Relaxed structures: CaI2 on MoTe2

In the stack, the two sheets are strained by up to about 3% to share a cell.

The stack (Ca7I14Mo12Te24), relaxed in r2SCAN+rVV10:
57
Lattice="12.0656 0 0 -6.0328 10.4491 0 0 0 25.0399" pbc="T T F"
Te -1.004 1.742 6.98
Te 5.025 1.737 6.968
Te 2.007 3.484 6.973
Te 8.049 3.482 6.972
Te -1.003 5.226 6.982
Te 5.028 5.228 6.967
Te -4.019 6.967 6.978
Te 2.007 6.971 6.978
Te -1.007 8.704 6.981
Te 5.026 8.71 6.978
Te -4.024 10.445 6.978
Te 2.012 10.448 6.978
Mo -0.001 0 8.8
Mo 3.013 1.742 8.787
Mo 9.05 1.739 8.795
Mo -0.001 3.484 8.799
Mo 6.034 3.481 8.777
Mo -3.015 5.223 8.796
Mo 3.017 5.228 8.786
Mo 0 6.967 8.804
Mo 6.036 6.968 8.79
Mo -3.017 8.707 8.802
Mo 3.018 8.709 8.799
Mo -0.002 10.447 8.794
Te 2.012 0.007 10.618
Te 8.038 0.001 10.617
Te -1.007 1.743 10.622
Te 5.022 1.749 10.596
Te 2.019 3.49 10.606
Te 8.034 3.477 10.604
Te -1.005 5.222 10.624
Te 5.032 5.218 10.593
Te 2.019 6.965 10.618
Te 8.042 6.959 10.617
Te -1.008 8.711 10.624
Te 5.031 8.702 10.619
I 5.489 1.156 14.539
I 1.165 2.65 14.527
I 8.936 4.158 14.529
I 4.611 5.65 14.543
I 0.306 7.135 14.518
I -3.998 8.63 14.52
I 3.76 10.123 14.518
Ca 0.308 0.169 16.267
Ca 8.069 1.662 16.269
Ca 3.755 3.155 16.27
Ca -0.55 4.649 16.268
Ca 7.207 6.141 16.269
Ca 2.894 7.636 16.268
Ca -1.414 9.125 16.268
I 2.895 0.667 18.007
I 10.651 2.16 18.007
I 6.343 3.653 18.006
I 2.033 5.145 18.008
I -2.275 6.639 18.007
I 5.482 8.132 18.007
I 1.172 9.623 18.008
